Relaxed surfaces of HoPt2Si2 (P4/nmm)

Miller indices refer to the conventional cell with roughly a = 4.1 Å, c = 9.9 Å. A slab's termination, or an adsorbate's site, needn't be the most stable one. Unless it was free, the lattice is the bulk crystal's, which may come from another functional.

A (112) slab (6 Ho, 12 Pt and 12 Si atoms), relaxed in RPBE:
30
Lattice="5.9586 0 0 0 11.5814 0 0 0 21.7336" pbc="T T F"
Si 0 10.425 7.837
Pt 0 4.372 7.951
Si 1.781 2.719 8.121
Si 4.177 2.719 8.121
Pt 1.424 8.602 8.426
Pt 4.535 8.602 8.426
Ho 2.979 11.424 8.448
Ho 2.979 5.597 8.527
Pt 0 1.021 8.776
Si 0 6.598 8.753
Si 2.979 8.883 10.22
Pt 2.979 2.988 10.374
Ho 0 4.023 10.753
Si 1.368 1.192 10.867
Si 4.591 1.192 10.867
Pt 1.458 6.983 10.867
Pt 4.501 6.983 10.867
Ho 0 9.942 10.98
Pt 2.979 10.977 11.36
Si 2.979 5.083 11.513
Pt 0 1.363 12.958
Si 0 7.367 12.981
Ho 2.979 8.369 13.206
Ho 2.979 2.542 13.285
Pt 1.424 5.363 13.307
Pt 4.535 5.363 13.307
Si 1.781 11.246 13.612
Si 4.177 11.246 13.612
Pt 0 9.594 13.783
Si 0 3.541 13.896

A (112) slab with H added as an adsorbate (1 H, 6 Ho, 12 Pt and 12 Si atoms), relaxed in RPBE with the first 18 atoms held:
31
Lattice="5.9586 0 0 0 11.5814 0 0 0 21.7336" pbc="T T F"
Si 0 10.425 6.587
Pt 0 4.372 6.701
Si 1.781 2.719 6.871
Si 4.177 2.719 6.871
Pt 1.424 8.602 7.176
Pt 4.535 8.602 7.176
Ho 2.979 11.424 7.198
Ho 2.979 5.597 7.277
Pt 0 1.021 7.526
Si 0 6.598 7.503
Si 2.979 8.883 8.97
Pt 2.979 2.988 9.124
Ho 0 4.023 9.503
Si 1.368 1.192 9.617
Si 4.591 1.192 9.617
Pt 1.458 6.983 9.617
Pt 4.501 6.983 9.617
Ho 0 9.942 9.73
Pt 2.979 10.977 10.121
Si 2.979 5.092 10.255
Pt 0 1.349 11.685
Si 0 7.326 11.69
Ho 2.979 8.34 11.945
Ho 2.979 2.503 12.018
Pt 1.41 5.306 12.053
Pt 4.548 5.306 12.053
Si 1.762 11.234 12.364
Si 4.197 11.235 12.364
Pt 0 9.536 12.545
Si 0 3.501 12.877
H 5.958 3.318 14.383

A (112) slab with H added as an adsorbate (1 H, 6 Ho, 12 Pt and 12 Si atoms), relaxed in RPBE with the first 18 atoms held:
31
Lattice="5.9586 0 0 0 11.5814 0 0 0 21.7336" pbc="T T F"
Si 0 10.425 6.587
Pt 0 4.372 6.701
Si 1.781 2.719 6.871
Si 4.177 2.719 6.871
Pt 1.424 8.602 7.176
Pt 4.535 8.602 7.176
Ho 2.979 11.424 7.198
Ho 2.979 5.597 7.277
Pt 0 1.021 7.526
Si 0 6.598 7.503
Si 2.979 8.883 8.97
Pt 2.979 2.988 9.124
Ho 0 4.023 9.503
Si 1.368 1.192 9.617
Si 4.591 1.192 9.617
Pt 1.458 6.983 9.617
Pt 4.501 6.983 9.617
Ho 0 9.942 9.73
Pt 2.979 10.983 10.106
Si 2.979 5.081 10.253
Pt 0 1.362 11.706
Si 0 7.405 11.723
Ho 2.979 2.537 12.029
Ho 2.979 8.403 11.959
Pt 1.423 5.408 12.108
Pt 4.535 5.409 12.109
Si 1.791 11.261 12.373
Si 4.167 11.261 12.373
Pt 0 9.626 12.526
Si 0 3.546 12.632
H 2.98 5.953 12.914

A (112) slab with CH3 added as an adsorbate (1 C, 3 H, 6 Ho, 12 Pt and 12 Si atoms), relaxed in RPBE with the first 18 atoms held:
34
Lattice="5.9586 0 0 0 11.5814 0 0 0 21.7336" pbc="T T F"
Si 0 10.425 6.587
Pt 0 4.372 6.701
Si 1.781 2.719 6.871
Si 4.177 2.719 6.871
Pt 1.424 8.602 7.176
Pt 4.535 8.602 7.176
Ho 2.979 11.424 7.198
Ho 2.979 5.597 7.277
Pt 0 1.021 7.526
Si 0 6.598 7.503
Si 2.979 8.883 8.97
Pt 2.979 2.988 9.124
Ho 0 4.023 9.503
Si 1.368 1.192 9.617
Si 4.591 1.192 9.617
Pt 1.458 6.983 9.617
Pt 4.501 6.983 9.617
Ho 0 9.942 9.73
Pt 2.979 10.977 10.124
Si 2.979 5.096 10.252
Pt 0 1.38 11.69
Si 0 7.323 11.691
Ho 2.979 8.348 11.94
Ho 2.979 2.506 12
Pt 1.407 5.295 12.051
Pt 4.551 5.295 12.051
Si 1.755 11.245 12.362
Si 4.203 11.245 12.363
Pt 0 9.536 12.544
Si 0 3.507 12.938
C 0 3.268 14.851
H 0.889 2.704 15.175
H 5.078 2.691 15.173
H 5.952 4.24 15.363

A (112) slab with C added as an adsorbate (1 C, 6 Ho, 12 Pt and 12 Si atoms), relaxed in RPBE with the first 18 atoms held:
31
Lattice="5.9586 0 0 0 11.5814 0 0 0 21.7336" pbc="T T F"
Si 0 10.425 6.587
Pt 0 4.372 6.701
Si 1.781 2.719 6.871
Si 4.177 2.719 6.871
Pt 1.424 8.602 7.176
Pt 4.535 8.602 7.176
Ho 2.979 11.424 7.198
Ho 2.979 5.597 7.277
Pt 0 1.021 7.526
Si 0 6.598 7.503
Si 2.979 8.883 8.97
Pt 2.979 2.988 9.124
Ho 0 4.023 9.503
Si 1.368 1.192 9.617
Si 4.591 1.192 9.617
Pt 1.458 6.983 9.617
Pt 4.501 6.983 9.617
Ho 0 9.942 9.73
Si 2.979 5.078 10.252
Pt 2.979 10.978 10.251
Pt 0 1.456 11.622
Si 0 7.187 11.643
Ho 2.979 8.331 11.961
Ho 2.979 2.485 12.098
Pt 1.476 5.327 12.104
Pt 4.482 5.327 12.104
Si 1.41 11.179 12.331
Si 4.549 11.179 12.331
Pt 0 9.306 12.595
Si 0 3.552 12.685
C 2.979 0.203 12.919

A (112) slab with C added as an adsorbate (1 C, 6 Ho, 12 Pt and 12 Si atoms), relaxed in RPBE with the first 18 atoms held:
31
Lattice="5.9586 0 0 0 11.5814 0 0 0 21.7336" pbc="T T F"
Si 0 10.425 6.587
Pt 0 4.372 6.701
Si 1.781 2.719 6.871
Si 4.177 2.719 6.871
Pt 1.424 8.602 7.176
Pt 4.535 8.602 7.176
Ho 2.979 11.424 7.198
Ho 2.979 5.597 7.277
Pt 0 1.021 7.526
Si 0 6.598 7.503
Si 2.979 8.883 8.97
Pt 2.979 2.988 9.124
Ho 0 4.023 9.503
Si 1.368 1.192 9.617
Si 4.591 1.192 9.617
Pt 1.458 6.983 9.617
Pt 4.501 6.983 9.617
Ho 0 9.942 9.73
Pt 2.979 10.968 10.117
Si 2.981 5.087 10.245
Pt 5.882 1.2 11.704
Si 0.019 7.385 11.654
Pt 4.654 5.278 11.942
Ho 2.951 8.342 11.959
Ho 2.902 2.509 12.14
Pt 1.521 5.51 12.099
Si 4.122 11.149 12.431
Si 1.779 11.198 12.387
Pt 5.952 9.564 12.528
Si 5.798 3.326 12.795
C 1.468 3.946 13.308

A (112) slab (6 Ho, 12 Pt and 12 Si atoms), relaxed in RPBE with the first 18 atoms held:
30
Lattice="5.9586 0 0 0 11.5814 0 0 0 21.7336" pbc="T T F"
Si 0 10.425 6.587
Pt 0 4.372 6.701
Si 1.781 2.719 6.871
Si 4.177 2.719 6.871
Pt 1.424 8.602 7.176
Pt 4.535 8.602 7.176
Ho 2.979 11.424 7.198
Ho 2.979 5.597 7.277
Pt 0 1.021 7.526
Si 0 6.598 7.503
Si 2.979 8.883 8.97
Pt 2.979 2.988 9.124
Ho 0 4.023 9.503
Si 1.368 1.192 9.617
Si 4.591 1.192 9.617
Pt 1.458 6.983 9.617
Pt 4.501 6.983 9.617
Ho 0 9.942 9.73
Pt 2.979 10.977 10.111
Si 2.979 5.081 10.269
Pt 0 1.355 11.71
Si 0 7.365 11.736
Ho 2.979 2.548 12.041
Ho 2.979 8.357 11.958
Pt 1.42 5.359 12.056
Pt 4.538 5.359 12.056
Si 1.784 11.238 12.363
Si 4.175 11.239 12.363
Pt 0 9.592 12.534
Si 0 3.534 12.649
